Relaxed structures: P63/mmc InSe(0001) on I-42d CaGeN2(110)

4 cells of InSe(0001) on 2 of CaGeN2(110), with [1-100] along [001]; the film is strained by +1.4% and −4.5% in the plane and +1.0% along its normal. The learned potential PET-MAD placed the film on the substrate, for up to three pairs of terminations. DFT then relaxed up to 6 Å on each side of the interface, with the rest of the substrate held and the rest of the film rigid, and the same atoms of each slab alone.

The interface (20 Ca, 20 Ge, 24 In, 40 N and 24 Se atoms), relaxed in r2SCAN+rVV10:
128
Lattice="4.7829 5.2024 0 -5.6585 5.2024 0 0 0 57.6" pbc="T T F"
N -1.211 5.138 7.226
N 4.01 5.138 7.226
Ca -0.342 2.442 7.353
Ca -0.779 7.644 7.353
Ge -2.823 5.354 7.862
Ge 2.398 5.353 7.862
N -3.797 6.898 7.957
N 1.424 6.898 7.957
N -3.385 4.334 9.258
N 1.835 4.334 9.258
Ge 2.38 2.594 9.515
Ca -5.529 5.261 9.453
Ca -0.309 5.261 9.453
Ge 1.943 7.796 9.515
N -1.043 2.167 9.751
N -1.481 7.369 9.751
N 1.563 2.141 11.115
N 1.125 7.343 11.115
Ge -0.22 2.609 11.386
Ca -2.995 5.225 11.439
Ca 2.226 5.225 11.439
Ge -0.658 7.811 11.386
N -0.801 4.347 11.697
N -1.239 9.55 11.697
N -0.593 1.745 13.008
N -1.031 6.947 13.008
Ge 0 0 13.313
Ca -2.829 2.601 13.313
Ca 2.391 2.601 13.313
Ge -0.438 5.202 13.313
N -3.87 4.758 13.617
N 1.351 4.758 13.617
N -1.26 4.758 14.93
N 3.961 4.758 14.93
Ca -0.219 2.601 15.234
Ge -3.048 5.202 15.234
Ge 2.173 5.202 15.234
Ca -0.657 7.803 15.234
N -3.641 6.947 15.539
N 1.58 6.947 15.539
N -3.422 4.346 16.852
N 1.799 4.346 16.852
Ca 0 0 17.156
Ge -2.829 2.601 17.156
Ge 2.391 2.601 17.156
Ca -0.438 5.202 17.156
N -1.041 2.157 17.46
N -1.479 7.359 17.46
N 1.57 2.157 18.773
N 1.132 7.359 18.773
Ge -0.219 2.601 19.078
Ca -3.048 5.202 19.078
Ca 2.173 5.202 19.078
Ge -0.657 7.803 19.078
N -0.812 4.346 19.382
N -1.249 9.549 19.382
N -0.579 1.747 20.694
N -1.021 6.948 20.695
Ca -3.21 7.83 20.947
Ge -0.005 0.007 21.007
Ca -2.769 2.624 20.953
Ge -0.439 5.207 21.006
N -3.883 4.732 21.279
N 1.348 4.746 21.273
N -1.263 4.754 22.631
N 3.961 4.788 22.65
Ca -0.088 2.65 22.94
Ge -3.056 5.193 22.878
Ge 2.158 5.199 22.882
Ca -0.522 7.892 22.93
N -3.584 6.942 23.123
N 1.608 6.94 23.133
N -3.564 4.309 24.447
N 1.631 4.292 24.433
Ge -2.606 2.748 24.532
Ge -3.035 7.962 24.52
Ca -0.566 5.061 25.004
N -0.985 2.494 25.141
N -1.413 7.737 25.146
Ca -0.997 10.264 25.054
Se 0.467 8.212 27.844
Se 3.315 5.578 27.923
Se -3.355 6.871 27.878
Se -0.488 4.324 27.98
In -2.104 2.602 29.176
In 1.781 3.861 29.217
In -4.87 5.19 29.237
In -1.092 6.561 29.202
In -2.058 2.601 31.975
In 1.747 3.901 31.995
In -4.889 5.199 32.005
In -1.088 6.516 31.988
Se -0.5 4.3 33.289
Se 3.306 5.601 33.289
Se -3.329 6.902 33.289
Se 0.477 8.202 33.289
Se -2.053 2.611 36.438
Se 1.753 3.911 36.438
Se -4.882 5.212 36.438
Se -1.076 6.512 36.438
In -0.492 4.307 37.738
In 3.314 5.607 37.738
In -3.322 6.908 37.738
In 0.484 8.208 37.738
In -0.494 4.314 40.529
In 3.312 5.614 40.529
In -3.323 6.915 40.529
In 0.483 8.215 40.529
Se -2.053 2.616 41.83
Se 1.753 3.917 41.83
Se -4.882 5.217 41.83
Se -1.076 6.518 41.83
Se -0.505 4.299 44.981
Se 3.301 5.6 44.981
Se -3.334 6.9 44.981
Se 0.472 8.201 44.981
In -2.065 2.603 46.281
In 1.741 3.904 46.281
In -4.895 5.204 46.281
In -1.088 6.505 46.281
In -2.069 2.593 49.071
In 1.737 3.894 49.071
In -4.898 5.194 49.071
In -1.092 6.495 49.071
Se -0.508 4.29 50.373
Se 3.298 5.59 50.373
Se -3.337 6.891 50.373
Se 0.469 8.192 50.373

The strained slab of P63/mmc InSe(0001) alone (24 In and 24 Se atoms), relaxed in r2SCAN+rVV10:
48
Lattice="4.7829 5.2024 0 -5.6585 5.2024 0 0 0 35.84" pbc="T T F"
Se -0.486 4.306 6.683
Se 3.32 5.607 6.683
Se -3.316 6.907 6.683
Se 0.491 8.208 6.683
In -2.048 2.61 7.986
In 1.758 3.91 7.986
In -4.877 5.211 7.986
In -1.071 6.511 7.986
In -2.051 2.614 10.775
In 1.755 3.915 10.775
In -4.88 5.216 10.775
In -1.074 6.516 10.775
Se -0.494 4.31 12.073
Se 3.312 5.611 12.073
Se -3.323 6.912 12.073
Se 0.483 8.212 12.073
Se -2.047 2.62 15.222
Se 1.759 3.921 15.222
Se -4.876 5.222 15.222
Se -1.07 6.522 15.222
In -0.486 4.317 16.523
In 3.32 5.617 16.523
In -3.316 6.918 16.523
In 0.49 8.218 16.523
In -0.488 4.324 19.313
In 3.318 5.624 19.313
In -3.317 6.925 19.313
In 0.489 8.225 19.313
Se -2.047 2.626 20.615
Se 1.759 3.927 20.615
Se -4.876 5.227 20.615
Se -1.07 6.528 20.615
Se -0.499 4.309 23.765
Se 3.307 5.61 23.765
Se -3.328 6.91 23.765
Se 0.478 8.211 23.765
In -2.059 2.613 25.065
In 1.747 3.914 25.065
In -4.888 5.214 25.065
In -1.082 6.515 25.065
In -2.063 2.603 27.855
In 1.743 3.904 27.855
In -4.892 5.204 27.855
In -1.086 6.505 27.855
Se -0.502 4.3 29.157
Se 3.304 5.601 29.157
Se -3.331 6.901 29.157
Se 0.475 8.202 29.157
